Relaxed structures from a DFT study of these cases:
- Br in place of one Rh atom in the top plane of the Rh(111) surface
- Br in place of one Rh atom 2.2 Å below the Rh(111) surface
- Br in place of one Rh atom 4.3 Å below the Rh(111) surface

They can include metastable forms, forms that only their symmetry keeps from distorting, and reference structures, such as a clean host or a free molecule. Many lattices were held, and may come from another functional. Learned potentials proposed many of the starting structures, and made any amorphous part.

A slab (1 Br and 53 Rh atoms), relaxed in rev-vdW-DF2 with the first 18 atoms held:
54
Lattice="8.0755 0 0 -4.0377 6.9936 0 0 0 24.5" pbc="T T F"
Rh 1.346 0.777 5.5
Rh 4.038 0.777 5.5
Rh 6.73 0.777 5.5
Rh 0 3.108 5.5
Rh 2.692 3.108 5.5
Rh 5.384 3.108 5.5
Rh -1.346 5.439 5.5
Rh 1.346 5.439 5.5
Rh 4.038 5.439 5.5
Rh 0 0 7.698
Rh 2.692 0 7.698
Rh 5.384 0 7.698
Rh -1.346 2.331 7.698
Rh 1.346 2.331 7.698
Rh 4.038 2.331 7.698
Rh -2.692 4.662 7.698
Rh 0 4.662 7.698
Rh 2.692 4.662 7.698
Rh 0.003 1.556 9.873
Rh 2.689 1.556 9.873
Rh 5.384 1.555 9.898
Rh -1.34 3.892 9.872
Rh 1.346 3.887 9.874
Rh 4.032 3.892 9.872
Rh -2.692 6.219 9.875
Rh 0 6.219 9.87
Rh 2.692 6.219 9.87
Rh 1.346 0.775 12.088
Rh 4.038 0.783 12.089
Rh 6.729 0.783 12.089
Rh -0.005 3.104 12.089
Rh 2.696 3.104 12.089
Rh 5.384 3.126 12.057
Rh -1.345 5.441 12.088
Rh 1.346 5.444 12.08
Rh 4.037 5.441 12.088
Rh 5.384 0 14.248
Rh 1.346 2.313 14.269
Rh 4.037 2.32 14.274
Rh 6.73 2.32 14.274
Rh -2.692 4.693 14.288
Rh -0.005 4.661 14.259
Rh 2.697 4.661 14.259
Rh -4.01 6.976 14.288
Rh -1.374 6.976 14.288
Rh 5.384 1.546 16.404
Rh -0.046 1.562 16.435
Rh 2.738 1.562 16.434
Rh -1.349 3.883 16.386
Rh 1.346 3.901 16.43
Rh 4.041 3.883 16.386
Rh 0.022 6.196 16.391
Rh 2.67 6.196 16.391
Br 1.346 0.769 18.337

A slab (1 Br and 53 Rh atoms), relaxed in rev-vdW-DF2 with the first 18 atoms held:
54
Lattice="8.0755 0 0 -4.0377 6.9936 0 0 0 24.5" pbc="T T F"
Rh 1.346 0.777 5.5
Rh 4.038 0.777 5.5
Rh 6.73 0.777 5.5
Rh 0 3.108 5.5
Rh 2.692 3.108 5.5
Rh 5.384 3.108 5.5
Rh -1.346 5.439 5.5
Rh 1.346 5.439 5.5
Rh 4.038 5.439 5.5
Rh 0 0 7.698
Rh 2.692 0 7.698
Rh 5.384 0 7.698
Rh -1.346 2.331 7.698
Rh 1.346 2.331 7.698
Rh 4.038 2.331 7.698
Rh -2.692 4.662 7.698
Rh 0 4.662 7.698
Rh 2.692 4.662 7.698
Rh 0.003 1.554 9.87
Rh 2.689 1.555 9.87
Rh 5.384 1.554 9.898
Rh -1.345 3.886 9.872
Rh 1.346 3.883 9.874
Rh 4.037 3.886 9.872
Rh -2.692 6.215 9.876
Rh -0.002 6.212 9.875
Rh 2.693 6.212 9.875
Rh 1.346 0.776 12.083
Rh 4.036 0.769 12.079
Rh 6.731 0.77 12.08
Rh -0.006 3.105 12.082
Rh 2.697 3.105 12.082
Rh 5.383 3.103 12.089
Rh -1.347 5.439 12.091
Rh 1.346 5.442 12.081
Rh 4.039 5.439 12.09
Rh 5.384 0.005 14.263
Rh -1.351 2.342 14.267
Rh 1.346 2.33 14.252
Rh 4.042 2.341 14.267
Rh -2.692 4.691 14.279
Rh -0.012 4.67 14.265
Rh 2.704 4.67 14.265
Rh -4.006 6.984 14.291
Rh -1.378 6.984 14.291
Rh 5.383 1.544 16.401
Rh 0.004 1.564 16.387
Rh 2.687 1.56 16.387
Rh -1.301 3.874 16.446
Rh 1.346 3.887 16.426
Rh 3.992 3.873 16.446
Rh 0.025 6.235 16.394
Rh 2.669 6.236 16.394
Br -2.692 5.091 18.112

A slab (1 Br and 53 Rh atoms), relaxed in rev-vdW-DF2 with the first 18 atoms held:
54
Lattice="8.0755 0 0 -4.0377 6.9936 0 0 0 24.5" pbc="T T F"
Rh 1.346 0.777 5.5
Rh 4.038 0.777 5.5
Rh 6.73 0.777 5.5
Rh 0 3.108 5.5
Rh 2.692 3.108 5.5
Rh 5.384 3.108 5.5
Rh -1.346 5.439 5.5
Rh 1.346 5.439 5.5
Rh 4.038 5.439 5.5
Rh 0 0 7.698
Rh 2.692 0 7.698
Rh 5.384 0 7.698
Rh -1.346 2.331 7.698
Rh 1.346 2.331 7.698
Rh 4.038 2.331 7.698
Rh -2.692 4.662 7.698
Rh 0 4.662 7.698
Rh 2.692 4.662 7.698
Rh 0 1.553 9.876
Rh 2.692 1.553 9.877
Rh 5.384 1.553 9.876
Rh -1.343 3.887 9.869
Rh 1.343 3.886 9.871
Rh 4.037 3.886 9.875
Rh -2.693 6.217 9.876
Rh 0 6.214 9.875
Rh 2.693 6.217 9.876
Rh 5.394 3.111 12.05
Rh 1.358 0.782 12.093
Rh 4.038 0.77 12.071
Rh 6.716 0.782 12.092
Rh -0.001 3.109 12.085
Rh 2.679 3.106 12.057
Rh -1.344 5.444 12.085
Rh 1.348 5.44 12.086
Rh 4.037 5.424 12.089
Rh 0 0.002 14.281
Rh -1.323 2.328 14.269
Rh 1.314 2.325 14.269
Rh -2.665 4.694 14.27
Rh 0.003 4.666 14.283
Rh 2.675 4.671 14.269
Rh -1.345 6.988 14.268
Rh 1.35 6.973 14.268
Br 4.099 2.516 14.696
Rh 0.004 1.559 16.45
Rh -1.35 3.879 16.441
Rh 1.357 3.875 16.433
Rh -2.687 6.235 16.449
Rh 0 6.238 16.419
Rh 2.696 6.229 16.447
Rh 2.625 1.513 16.526
Rh 5.456 1.501 16.553
Rh 4.039 3.997 16.633

A slab (1 Br and 53 Rh atoms), relaxed in rev-vdW-DF2 with the first 18 atoms held:
54
Lattice="8.0755 0 0 -4.0377 6.9936 0 0 0 24.5" pbc="T T F"
Rh 1.346 0.777 5.5
Rh 4.038 0.777 5.5
Rh 6.73 0.777 5.5
Rh 0 3.108 5.5
Rh 2.692 3.108 5.5
Rh 5.384 3.108 5.5
Rh -1.346 5.439 5.5
Rh 1.346 5.439 5.5
Rh 4.038 5.439 5.5
Rh 0 0 7.698
Rh 2.692 0 7.698
Rh 5.384 0 7.698
Rh -1.346 2.331 7.698
Rh 1.346 2.331 7.698
Rh 4.038 2.331 7.698
Rh -2.692 4.662 7.698
Rh 0 4.662 7.698
Rh 2.692 4.662 7.698
Rh 0 1.553 9.876
Rh 2.691 1.554 9.875
Rh 5.384 1.554 9.877
Rh -1.344 3.887 9.875
Rh 1.343 3.887 9.87
Rh 4.038 3.886 9.877
Rh -2.693 6.218 9.876
Rh 0 6.213 9.87
Rh 2.693 6.217 9.876
Rh 1.36 0.785 12.09
Rh 4.043 0.766 12.053
Rh 6.719 0.786 12.093
Rh -0.002 3.107 12.086
Rh 2.685 3.118 12.054
Rh 5.389 3.112 12.072
Rh -1.348 5.438 12.086
Rh 1.345 5.439 12.086
Rh 4.04 5.426 12.093
Rh -1.332 2.338 14.267
Rh 1.318 2.34 14.27
Rh -2.68 4.672 14.267
Rh -0.002 4.661 14.283
Rh 2.683 4.689 14.268
Rh -1.352 6.964 14.27
Rh 1.365 6.972 14.268
Rh 4.036 6.993 14.282
Br 3.882 2.234 14.692
Rh -0.013 1.547 16.448
Rh -1.364 3.875 16.42
Rh 1.358 3.883 16.437
Rh -2.705 6.209 16.448
Rh 0.004 6.227 16.437
Rh 5.46 1.517 16.538
Rh 4.043 3.969 16.536
Rh 2.688 6.214 16.45
Rh 2.595 1.499 16.634

A slab (1 Br and 53 Rh atoms), relaxed in rev-vdW-DF2 with the first 18 atoms held:
54
Lattice="8.0755 0 0 -4.0377 6.9936 0 0 0 24.5" pbc="T T F"
Rh 1.346 0.777 5.5
Rh 4.038 0.777 5.5
Rh 6.73 0.777 5.5
Rh 0 3.108 5.5
Rh 2.692 3.108 5.5
Rh 5.384 3.108 5.5
Rh -1.346 5.439 5.5
Rh 1.346 5.439 5.5
Rh 4.038 5.439 5.5
Rh 0 0 7.698
Rh 2.692 0 7.698
Rh 5.384 0 7.698
Rh -1.346 2.331 7.698
Rh 1.346 2.331 7.698
Rh 4.038 2.331 7.698
Rh -2.692 4.662 7.698
Rh 0 4.662 7.698
Rh 2.692 4.662 7.698
Rh -1.346 3.859 9.841
Rh -2.715 6.23 9.841
Rh 0.023 6.23 9.842
Rh 2.692 1.547 9.891
Rh 0 1.554 9.883
Rh 5.383 1.554 9.883
Rh 1.34 3.889 9.891
Rh 4.044 3.889 9.891
Rh 2.692 6.216 9.883
Rh 1.327 0.811 12.107
Rh 4.056 0.811 12.107
Rh 6.73 0.777 12.111
Rh 0.02 3.075 12.107
Rh 2.692 3.108 12.109
Rh 5.363 3.075 12.107
Br -1.346 5.436 12.149
Rh 1.385 5.439 12.107
Rh 3.999 5.439 12.107
Rh -1.346 2.339 14.295
Rh 1.349 2.333 14.31
Rh 4.033 2.333 14.31
Rh 2.691 4.658 14.31
Rh -4.031 6.989 14.295
Rh 1.338 6.99 14.295
Rh 2.691 0.028 14.38
Rh 0.024 4.649 14.381
Rh 5.359 4.649 14.38
Rh -0.003 1.552 16.458
Rh 2.692 1.575 16.496
Rh 5.387 1.553 16.458
Rh -1.346 3.872 16.493
Rh 1.364 3.875 16.496
Rh 4.02 3.875 16.496
Rh -2.703 6.223 16.493
Rh 0.011 6.223 16.493
Rh 2.692 6.22 16.458
